Relaxed structures from a DFT study of an N vacancy near the interface of Si3N4 on Si(001)

They can include metastable forms and reference structures, such as a clean host or a free molecule. Learned potentials proposed many of the starting structures, and made any amorphous part.

A periodic cell (H18N71Si163, charge +1), relaxed in HSE06:
252
Lattice="11.5491 0 0 0 11.5491 0 0.5542 0.4135 28.1478" pbc="T T T"
N 6.778 3.507 0.025
N 11.319 4.989 0.065
Si 6.526 8.923 0.068
H 0.008 5.96 0.219
N 6.519 10.609 0.154
N 3.968 3.937 0.478
N 4.117 0.206 0.592
Si 9.666 0.445 0.825
Si 9.871 4.519 0.994
Si 9.692 8.442 1
Si 2.412 3.466 1.161
Si 5.575 3.789 1.223
Si 2.515 11.515 1.27
Si 2.791 7.728 1.367
Si 5.605 11.398 1.434
Si 5.181 7.823 1.588
Si 9.938 2.351 2.239
Si 2.091 5.665 2.363
Si 9.751 6.364 2.385
Si 5.856 5.793 2.524
Si 9.608 10.194 2.501
Si 5.955 1.911 2.586
Si 2.147 9.64 2.613
Si 2.238 1.808 2.723
Si 5.693 9.673 2.959
Si 8.007 2.161 3.731
Si 0.163 6.057 3.721
Si 0.179 2.151 3.809
Si 7.853 6.046 3.779
Si 0.083 9.89 3.79
Si 3.941 5.77 3.901
Si 7.808 9.851 3.971
Si 4.122 1.937 4.071
Si 3.822 9.741 4.252
Si 0.18 4.114 5.128
Si 7.927 4.08 5.121
Si 0.16 0.231 5.216
Si 7.888 0.277 5.235
Si 0.164 7.932 5.158
Si 7.851 7.887 5.246
Si 4.04 3.933 5.317
Si 3.943 7.701 5.332
Si 3.998 0.133 5.514
Si 9.826 4.068 6.524
Si 9.806 0.192 6.613
Si 2.064 4.044 6.584
Si 6.025 4.044 6.558
Si 2.023 7.854 6.633
Si 5.933 7.852 6.6
Si 9.809 7.869 6.561
Si 2.013 0.219 6.712
Si 6.014 0.202 6.692
Si 9.825 2.165 7.924
Si 9.83 5.961 7.938
Si 2.055 2.172 8.011
Si 5.996 2.167 7.979
Si 2.077 5.944 7.984
Si 5.992 5.945 7.95
Si 2.084 9.78 7.99
Si 5.989 9.771 7.975
Si 9.817 9.781 7.957
Si 4.044 2.188 9.302
Si 7.926 2.17 9.318
Si 4.056 5.976 9.291
Si 7.908 5.968 9.304
Si 11.725 5.952 9.345
Si 4.048 9.796 9.312
Si 7.901 9.758 9.344
Si 11.697 2.174 9.362
Si 11.729 9.765 9.357
Si 4.064 0.217 10.589
Si 7.918 0.206 10.603
Si 11.735 0.197 10.631
Si 4.075 4.101 10.698
Si 7.917 4.093 10.704
Si 7.904 7.832 10.733
Si 11.753 7.84 10.75
Si 4.077 7.867 10.701
Si 11.743 4.087 10.753
Si 5.991 0.24 11.934
Si 2.147 0.251 11.926
Si 9.818 11.701 11.975
Si 2.169 4.13 12.068
Si 6.001 4.107 12.081
Si 9.814 4.107 12.092
Si 9.819 7.811 12.107
Si 2.171 7.852 12.089
Si 5.98 7.854 12.121
Si 5.984 2.13 13.339
Si 9.841 2.099 13.265
Si 2.221 2.159 13.307
Si 2.153 9.887 13.259
Si 6.056 9.898 13.303
Si 9.802 9.784 13.354
Si 5.968 5.948 13.598
Si 2.195 5.969 13.581
Si 9.833 5.952 13.596
Si 11.8 2.144 14.525
Si 4.103 10.013 14.544
Si 7.947 2.012 14.613
Si 11.781 9.804 14.588
Si 4.096 2.222 14.752
Si 7.916 9.804 14.767
Si 11.806 5.96 14.948
Si 7.894 5.936 15
Si 4.079 5.937 15.094
Si 11.843 11.78 15.813
Si 4.191 0.294 16.044
Si 4.164 8.212 15.96
Si 7.896 3.784 16.09
Si 11.779 3.861 16.106
Si 11.847 8.031 16.13
Si 8.07 11.752 16.114
Si 7.835 7.966 16.292
Si 4.035 3.823 16.539
H 9.853 10.036 16.507
Si 9.875 8.718 17.224
Si 2.158 11.758 17.201
Si 10.117 0.777 17.296
Si 9.842 3.235 17.271
Si 2.317 8.611 17.279
Si 6.137 11.75 17.426
Si 5.875 8.586 17.524
Si 6.176 3.271 17.645
Si 1.886 3.264 17.709
N 2.14 10.238 18.049
N 6.065 10.189 18.222
N 1.723 1.555 18.306
N 6.285 1.626 18.473
N 2.482 7.329 18.487
H 11.393 6.638 18.64
H 6.111 6.656 18.78
N 5.472 7.451 18.788
N 9.742 4.067 18.856
N 6.575 4.438 18.938
H 6.675 10.128 19.038
N 10.725 11.606 18.97
N 1.305 4.282 19.06
Si 0.932 7.43 19.255
Si 10.333 9.699 19.335
N 3.873 5.145 19.42
Si 3.969 6.916 19.411
H 10.047 0.399 19.663
Si 0.737 1.02 19.654
Si 11.274 3.925 19.699
Si 8.164 4.169 19.665
N 11.895 9.002 19.688
Si 1.784 10.01 19.735
Si 6.401 1.781 20.228
Si 5.268 4.35 20.157
Si 2.33 4.973 20.267
N 11.538 2.336 20.377
N 2.966 9.074 20.367
N 9.222 9.812 20.526
N 7.775 2.752 20.602
N 5.041 2.752 20.689
N 1.559 11.447 20.711
N 1.34 6.642 20.805
H 6.136 8.86 20.937
N 8.41 5.126 21.1
N 3.96 6.937 21.212
N 11.321 4.623 21.297
H 3.834 9.924 21.282
N 6.029 0.662 21.526
Si 2.639 7.906 21.451
H 6.271 5.884 21.624
Si 11.273 6.326 21.564
N 5.691 5.056 21.688
Si 8.968 6.639 21.728
Si 8.335 9.076 21.705
N 6.617 9.361 21.678
N 2.858 4.421 21.817
Si 11.196 3.001 21.923
Si 8.309 3.636 21.996
N 4.033 10.553 22.116
Si 4.872 1.823 22.153
Si 4.155 5.587 22.241
Si 2.635 11.53 22.227
N 3.155 1.612 22.293
Si 5.727 10.681 22.325
N 9.67 2.647 22.387
H 11.502 8.599 22.48
Si 2.429 3.058 22.81
H 10.964 11.368 22.862
N 11.274 7.751 23.003
N 2.289 8.216 23.027
N 0.774 2.751 23.133
N 8.909 9.428 23.38
N 9.186 6.422 23.516
N 7.968 3.81 23.698
N 5.374 2.007 23.845
N 1.996 10.92 23.789
N 8.169 0.917 23.946
Si 9.029 2.384 23.926
N 4.123 5.92 23.924
N 10.807 11.459 23.86
Si 1.158 7.45 23.984
Si 9.756 8.021 23.957
N 1.317 5.789 24.05
N 6.095 10.81 24.05
H 4.369 7.956 24.21
Si 2.653 9.363 24.246
Si 9.15 11.033 24.249
N 2.99 3.488 24.349
Si 6.54 0.874 24.508
H 0.553 5.317 24.546
Si 8.313 5.289 24.536
N 4.247 8.846 24.68
Si 11.938 2.706 24.806
Si 2.765 5.152 24.757
Si 0.718 11.548 24.811
N 6.954 6.247 24.923
Si 5.398 5.627 25.04
N 10.236 2.51 25.055
Si 4.379 2.757 25.081
N 1.386 8.493 25.296
Si 5.533 9.761 25.295
N 1.214 1.48 25.584
N 10.122 8.362 25.623
N 5.116 4.125 25.79
N 11.915 4.093 25.822
N 8.769 10.8 25.923
N 9.062 4.852 26.043
N 6.526 1.008 26.243
Si 10.282 3.713 26.239
N 11.865 10.71 26.191
N 3.855 1.699 26.33
N 6.947 8.801 26.307
Si 11.659 9.042 26.31
Si 8.791 9.186 26.399
N 2.73 5.327 26.48
Si 6.696 7.044 26.474
N 4.717 10.559 26.532
N 5.107 6.505 26.58
Si 4.985 0.614 27.027
Si 2.243 1.697 26.976
H 4.011 10.008 27
Si 1.345 4.543 27.144
Si 4.356 5.05 27.087
Si 7.957 11.919 27.078
H 10.309 3.242 27.626
Si 8.519 5.046 27.71
N 7.727 6.547 27.707
N 8.993 1.323 27.925
N 1.996 3.174 27.943
Si 11.958 11.072 27.871
N 1.991 11.876 28.039
H 7.671 2.954 28.129
H 8.312 7.28 28.098
H 2.973 8.336 28.084
N 8.808 8.953 28.098
N 11.585 9.238 28.064

A periodic cell (H18N71Si163, net moment 1 μB), relaxed in HSE06:
252
Lattice="11.5491 0 0 0 11.5491 0 0.5542 0.4135 28.1478" pbc="T T T"
N 6.876 3.558 0.018
Si 6.551 8.963 0.036
N 11.41 5.035 0.095
N 6.537 10.65 0.134
H 0.086 6.01 0.245
N 4.045 3.975 0.455
N 4.144 0.249 0.589
Si 9.703 0.468 0.814
Si 9.923 4.571 0.967
Si 9.71 8.485 0.964
Si 2.492 3.487 1.138
Si 5.65 3.822 1.197
Si 2.536 11.54 1.246
Si 2.822 7.735 1.351
Si 5.631 11.426 1.423
Si 5.215 7.843 1.557
Si 9.967 2.381 2.217
Si 2.129 5.669 2.349
Si 9.773 6.397 2.371
Si 5.892 5.815 2.51
Si 9.632 10.21 2.49
Si 5.992 1.934 2.567
Si 2.168 9.651 2.587
Si 2.27 1.829 2.703
Si 5.714 9.686 2.938
Si 8.036 2.163 3.723
Si 0.186 6.054 3.702
Si 0.202 2.155 3.79
Si 7.88 6.049 3.774
Si 0.102 9.881 3.774
Si 3.972 5.771 3.887
Si 7.826 9.847 3.959
Si 4.151 1.935 4.054
Si 3.841 9.736 4.231
Si 0.185 4.109 5.117
Si 7.933 4.075 5.12
Si 0.172 7.921 5.146
Si 0.17 0.224 5.195
Si 7.898 0.269 5.228
Si 7.857 7.882 5.245
Si 4.051 3.927 5.305
Si 3.954 7.695 5.32
Si 4.011 0.126 5.496
Si 9.832 4.049 6.522
Si 9.815 0.171 6.602
Si 2.068 4.022 6.568
Si 6.025 4.021 6.565
Si 2.027 7.833 6.618
Si 5.934 7.826 6.603
Si 9.815 7.848 6.556
Si 2.018 0.195 6.691
Si 6.018 0.177 6.689
Si 9.819 2.138 7.92
Si 9.819 5.937 7.942
Si 2.046 2.142 7.992
Si 5.984 2.135 7.985
Si 2.061 5.918 7.967
Si 5.973 5.917 7.965
Si 5.978 9.742 7.977
Si 2.076 9.755 7.976
Si 9.813 9.756 7.953
Si 4.016 2.132 9.303
Si 7.918 2.131 9.32
Si 4.015 5.933 9.295
Si 7.893 5.927 9.316
Si 11.718 5.912 9.344
Si 7.892 9.718 9.342
Si 4.027 9.751 9.311
Si 11.694 2.132 9.354
Si 11.725 9.725 9.354
Si 4.029 0.158 10.603
Si 7.903 0.161 10.604
Si 11.727 11.701 10.628
Si 4.008 4.044 10.692
Si 7.891 4.043 10.719
Si 11.724 4.038 10.748
Si 4.024 7.821 10.707
Si 7.88 7.795 10.743
Si 11.736 7.796 10.752
Si 5.966 0.187 11.928
Si 9.81 11.642 11.967
Si 2.114 11.72 11.962
Si 2.117 4.046 12.107
Si 9.806 4.043 12.098
Si 5.929 4.051 12.05
Si 2.128 7.799 12.13
Si 5.93 7.795 12.109
Si 9.804 7.752 12.112
Si 9.821 2.026 13.269
Si 5.901 2.089 13.318
Si 2.084 9.823 13.339
Si 6 9.833 13.288
Si 2.153 2.063 13.361
Si 9.804 9.726 13.354
Si 2.149 5.896 13.61
Si 5.9 5.875 13.569
Si 9.815 5.885 13.601
Si 7.874 1.969 14.535
Si 11.734 1.972 14.605
Si 4.066 9.991 14.571
Si 7.887 9.689 14.697
Si 11.711 9.726 14.715
Si 4.041 2.155 14.788
Si 7.831 5.804 14.934
Si 11.772 5.882 15.001
Si 4.041 5.887 15.116
Si 7.864 11.672 15.939
Si 4.15 8.184 15.963
Si 11.637 11.662 16.024
Si 4.032 0.249 16.129
Si 7.901 3.686 16.08
Si 11.739 3.736 16.109
Si 7.821 7.819 16.174
Si 11.84 7.937 16.26
Si 4.019 3.762 16.569
Si 9.688 0.564 17.33
Si 9.824 3.069 17.295
H 9.577 9.684 17.329
Si 9.771 8.192 17.408
Si 2.38 8.643 17.374
Si 1.998 11.74 17.377
Si 6.045 11.682 17.406
Si 5.938 8.503 17.456
Si 6.2 3.19 17.64
Si 1.838 3.242 17.739
N 6.076 10.105 18.177
N 2.131 10.208 18.236
N 6.302 1.535 18.475
N 1.62 1.575 18.46
N 2.824 7.401 18.522
N 5.695 7.359 18.736
H 6.412 6.643 18.783
H 11.687 7.126 18.827
N 9.848 3.957 18.853
N 6.687 4.338 18.913
N 1.394 4.446 18.967
H 6.72 10.043 18.966
N 4.064 5.098 19.433
Si 4.221 6.827 19.401
N 11.203 9.7 19.448
Si 9.956 10.896 19.426
Si 1.424 7.309 19.524
Si 8.273 4.088 19.638
Si 11.376 4.17 19.746
Si 10.018 8.377 19.803
Si 1.297 10.093 19.776
Si 0.753 1.268 20.01
N 10.657 0.693 20.195
Si 6.429 1.724 20.23
Si 5.423 4.314 20.169
H 10.016 1.474 20.291
Si 2.524 4.878 20.257
N 8.894 9.717 20.27
N 1.742 8.701 20.526
N 7.827 2.683 20.613
N 0.461 2.804 20.622
N 5.112 2.733 20.692
N 1.794 6.311 20.811
N 1.598 11.491 20.79
H 3.978 10.23 20.926
N 8.486 5.117 21.022
N 4.207 7.162 21.188
N 11.043 4.979 21.259
H 5.95 8.62 21.274
N 5.998 0.618 21.534
Si 2.625 7.695 21.535
H 6.56 5.816 21.584
Si 9.779 6.182 21.582
N 5.843 5.105 21.651
Si 8.188 9.181 21.748
N 3.13 4.365 21.812
N 6.492 9.327 21.762
N 3.96 10.445 21.921
Si 11.258 3.402 22.016
Si 8.343 3.661 21.965
Si 4.885 1.845 22.16
Si 4.331 5.684 22.2
Si 2.627 11.501 22.229
Si 5.637 10.668 22.339
N 3.173 1.593 22.357
N 9.773 2.758 22.363
H 11.61 8.9 22.557
Si 2.512 3.117 22.837
H 10.981 11.608 22.823
N 11.289 8.043 22.995
N 2.413 8.093 23.107
N 0.832 3.021 23.201
N 8.901 9.578 23.311
N 9.35 6.457 23.352
N 8.023 3.871 23.669
N 5.432 2.083 23.824
Si 9.803 8.127 23.814
N 2.062 10.867 23.799
N 10.865 11.551 23.832
N 8.204 0.991 23.9
Si 9.097 2.454 23.891
N 4.237 5.951 23.898
Si 1.084 7.458 23.901
N 6.013 10.889 24.041
N 1.355 5.817 24.072
Si 9.206 11.131 24.224
H 4.418 7.959 24.268
Si 2.648 9.278 24.301
N 3.063 3.549 24.384
Si 8.426 5.382 24.433
Si 6.571 0.934 24.477
H 0.604 5.293 24.508
Si 2.828 5.232 24.731
N 4.279 8.866 24.701
Si 11.995 2.769 24.832
Si 0.78 11.567 24.782
N 7.06 6.332 24.86
N 10.283 2.564 25.047
Si 5.512 5.655 25.004
Si 4.451 2.822 25.079
N 1.37 8.465 25.29
Si 5.536 9.809 25.306
N 1.281 1.506 25.545
N 10.087 8.43 25.544
N 5.235 4.163 25.787
N 11.961 4.113 25.89
N 8.798 10.876 25.892
N 9.132 4.944 25.981
N 6.563 1.046 26.22
Si 10.314 3.773 26.225
N 11.882 10.737 26.152
N 3.916 1.748 26.319
N 6.975 8.87 26.282
Si 11.645 9.062 26.252
Si 6.778 7.103 26.422
Si 8.812 9.255 26.354
N 2.817 5.372 26.474
N 5.205 6.54 26.539
N 4.741 10.599 26.556
Si 2.299 1.735 26.948
Si 5.027 0.658 27.02
H 4.029 10.061 27.026
Si 7.986 0.417 27.063
Si 4.444 5.094 27.058
Si 1.427 4.597 27.152
H 10.23 3.274 27.6
Si 8.589 5.114 27.655
N 7.787 6.609 27.675
Si 11.986 11.093 27.83
N 9.017 1.351 27.937
N 2.07 3.209 27.934
N 11.592 9.266 28.02
N 2.022 11.907 28.007
H 7.779 3.007 28.126
H 8.381 7.339 28.056
H 2.995 8.329 28.069
N 8.834 9.017 28.062

A periodic cell (H18N71Si163, charge -1), relaxed in HSE06:
252
Lattice="11.5491 0 0 0 11.5491 0 0.5542 0.4135 28.1478" pbc="T T T"
N 11.427 5.042 0.094
N 6.549 10.653 0.107
H 0.093 6.022 0.225
N 4.058 3.98 0.441
N 4.154 0.246 0.573
Si 9.707 0.471 0.785
Si 9.928 4.585 0.947
Si 9.705 8.494 0.928
Si 2.508 3.489 1.125
Si 5.666 3.828 1.175
Si 2.547 11.538 1.231
Si 2.831 7.737 1.342
Si 5.645 11.426 1.397
Si 5.227 7.85 1.536
Si 9.968 2.386 2.196
Si 2.137 5.672 2.341
Si 9.774 6.407 2.356
Si 6 1.936 2.547
Si 5.898 5.821 2.495
Si 9.634 10.214 2.469
Si 2.175 9.654 2.578
Si 2.278 1.83 2.691
Si 5.722 9.691 2.92
Si 8.04 2.168 3.712
Si 0.187 6.059 3.692
Si 0.204 2.159 3.773
Si 7.883 6.054 3.765
Si 0.102 9.884 3.761
Si 3.979 5.775 3.879
Si 7.831 9.852 3.947
Si 4.159 1.94 4.041
Si 3.851 9.742 4.219
Si 0.183 4.11 5.108
Si 7.931 4.079 5.114
Si 0.172 7.925 5.139
Si 0.168 0.229 5.185
Si 7.897 0.275 5.221
Si 7.857 7.887 5.238
Si 4.053 3.93 5.298
Si 3.956 7.701 5.312
Si 4.013 0.132 5.488
Si 9.829 4.053 6.519
Si 9.813 0.178 6.599
Si 2.067 4.025 6.563
Si 6.022 4.025 6.566
Si 2.027 7.84 6.611
Si 5.934 7.833 6.599
Si 9.813 7.853 6.553
Si 2.017 0.201 6.684
Si 6.017 0.183 6.687
Si 9.811 2.144 7.925
Si 9.812 5.94 7.942
Si 2.042 2.146 7.994
Si 5.974 2.139 7.993
Si 2.056 5.925 7.962
Si 5.967 5.925 7.964
Si 5.973 9.748 7.977
Si 2.072 9.761 7.973
Si 9.809 9.762 7.951
Si 4.005 2.137 9.32
Si 7.907 2.136 9.33
Si 4.008 5.942 9.296
Si 7.885 5.933 9.32
Si 11.714 5.919 9.343
Si 7.887 9.724 9.344
Si 4.021 9.757 9.313
Si 11.688 2.139 9.359
Si 11.72 9.73 9.353
Si 4.016 0.155 10.619
Si 7.89 0.163 10.613
Si 11.718 0.157 10.632
Si 3.992 4.061 10.703
Si 7.87 4.052 10.73
Si 4.013 7.828 10.714
Si 7.875 7.802 10.748
Si 11.714 4.049 10.755
Si 11.728 7.802 10.755
Si 5.955 0.184 11.947
Si 9.801 11.645 11.973
Si 2.096 11.715 11.98
Si 2.103 4.068 12.126
Si 5.906 4.061 12.073
Si 9.791 4.059 12.1
Si 2.115 7.808 12.141
Si 5.922 7.799 12.112
Si 9.799 7.761 12.122
Si 9.805 2.038 13.26
Si 5.879 2.089 13.335
Si 5.991 9.825 13.307
Si 2.151 2.074 13.36
Si 9.796 9.734 13.371
Si 2.052 9.818 13.372
Si 2.121 5.922 13.644
Si 5.883 5.896 13.59
Si 9.795 5.895 13.616
Si 7.862 1.982 14.532
Si 11.727 1.995 14.58
Si 4.048 9.986 14.581
Si 7.882 9.691 14.716
Si 4.02 2.136 14.817
Si 11.677 9.729 14.772
Si 7.815 5.823 14.959
Si 11.733 5.909 15.042
Si 4.021 5.916 15.142
Si 7.871 11.686 15.929
Si 4.075 8.22 16.021
Si 11.626 11.711 16.015
Si 7.912 3.695 16.084
Si 11.753 3.742 16.101
Si 7.797 7.837 16.217
Si 4.014 11.761 16.164
Si 11.716 7.948 16.364
Si 4.044 3.777 16.567
Si 9.694 0.58 17.323
Si 9.846 3.061 17.281
Si 2.261 8.656 17.425
Si 1.959 11.726 17.407
Si 6.059 11.683 17.407
Si 5.901 8.525 17.476
H 9.465 9.686 17.53
Si 9.642 8.199 17.635
Si 6.222 3.175 17.653
Si 1.89 3.264 17.71
N 6.077 10.118 18.19
N 1.854 10.198 18.292
N 6.327 1.531 18.466
N 1.744 1.61 18.452
N 2.79 7.411 18.54
N 5.669 7.355 18.73
H 6.385 6.637 18.763
H 11.649 7.061 18.83
N 9.892 3.93 18.853
N 6.715 4.342 18.9
N 1.42 4.463 18.927
H 6.745 10.114 18.97
N 4.081 5.083 19.432
Si 4.2 6.819 19.4
Si 1.376 7.256 19.526
Si 9.797 11.12 19.524
Si 8.3 4.074 19.623
Si 11.426 4.16 19.739
N 10.873 9.73 19.828
Si 1.049 10.069 19.883
N 10.789 0.878 19.96
Si 0.877 1.32 19.984
H 10.175 1.666 20.128
Si 9.786 8.271 20.121
Si 6.529 1.63 20.245
Si 5.456 4.291 20.167
Si 2.542 4.847 20.252
N 8.384 10.99 20.396
N 1.619 8.662 20.532
N 7.864 2.686 20.602
N 0.618 2.849 20.65
N 5.19 2.701 20.676
N 1.797 6.276 20.809
N 1.559 11.476 20.821
H 3.961 10.172 20.913
N 8.518 5.107 20.998
N 4.181 7.17 21.175
H 6.09 8.558 21.247
N 11.079 4.947 21.259
Si 8.27 9.65 21.417
Si 9.832 6.148 21.546
Si 2.589 7.689 21.515
N 5.977 0.594 21.552
N 5.852 5.124 21.636
H 6.586 5.816 21.572
N 6.585 9.319 21.695
N 3.163 4.35 21.807
Si 8.392 3.652 21.937
N 3.963 10.401 21.905
Si 11.309 3.384 22.012
Si 4.899 1.833 22.134
Si 4.339 5.693 22.18
Si 2.643 11.481 22.215
N 3.183 1.579 22.333
N 9.818 2.744 22.347
Si 5.662 10.613 22.292
H 11.641 8.867 22.471
Si 2.531 3.103 22.826
H 11.028 11.607 22.803
N 11.298 8.05 22.964
N 2.407 8.087 23.093
N 0.857 3.018 23.219
N 8.951 9.656 23.159
N 9.32 6.507 23.281
N 8.066 3.887 23.637
Si 9.78 8.195 23.711
N 5.436 2.08 23.811
N 2.079 10.865 23.796
N 10.888 11.592 23.81
N 8.209 1.006 23.877
Si 9.118 2.454 23.868
N 4.241 5.954 23.884
Si 1.073 7.457 23.884
N 6.017 10.867 24.013
N 1.356 5.816 24.064
Si 9.218 11.136 24.148
H 4.411 7.948 24.265
Si 2.646 9.27 24.284
Si 6.573 0.92 24.435
N 3.079 3.546 24.375
Si 8.441 5.416 24.381
H 0.608 5.286 24.496
Si 2.834 5.228 24.712
N 4.271 8.854 24.7
Si 12.001 2.765 24.837
N 7.063 6.337 24.837
Si 0.794 11.576 24.762
N 10.289 2.571 25.041
Si 5.519 5.654 24.982
Si 4.469 2.82 25.063
N 1.362 8.461 25.274
Si 5.532 9.808 25.279
N 1.293 1.507 25.548
N 10.07 8.459 25.47
N 5.251 4.163 25.773
N 8.799 10.884 25.836
N 11.966 4.112 25.894
N 9.149 4.981 25.944
N 11.886 10.744 26.13
N 6.566 1.038 26.188
Si 10.312 3.793 26.199
Si 11.627 9.071 26.207
N 3.928 1.754 26.314
N 6.974 8.873 26.259
Si 8.809 9.269 26.304
Si 6.783 7.105 26.395
N 2.827 5.368 26.461
N 5.213 6.541 26.522
N 4.748 10.596 26.541
Si 2.312 1.738 26.939
Si 7.994 0.416 27.016
Si 5.038 0.654 26.997
Si 4.455 5.094 27.038
H 4.017 10.067 26.993
Si 1.439 4.6 27.145
H 10.188 3.299 27.574
Si 8.602 5.131 27.621
N 7.786 6.618 27.658
Si 11.993 11.09 27.804
N 9.023 1.343 27.906
N 2.08 3.211 27.931
H 8.39 7.351 28.018
N 8.839 9.023 28.018
N 11.585 9.265 27.985
N 2.03 11.905 27.997
H 7.794 3.016 28.096
N 7.45 3.982 28.145
H 2.995 8.329 28.063
Si 7.109 9.38 28.143
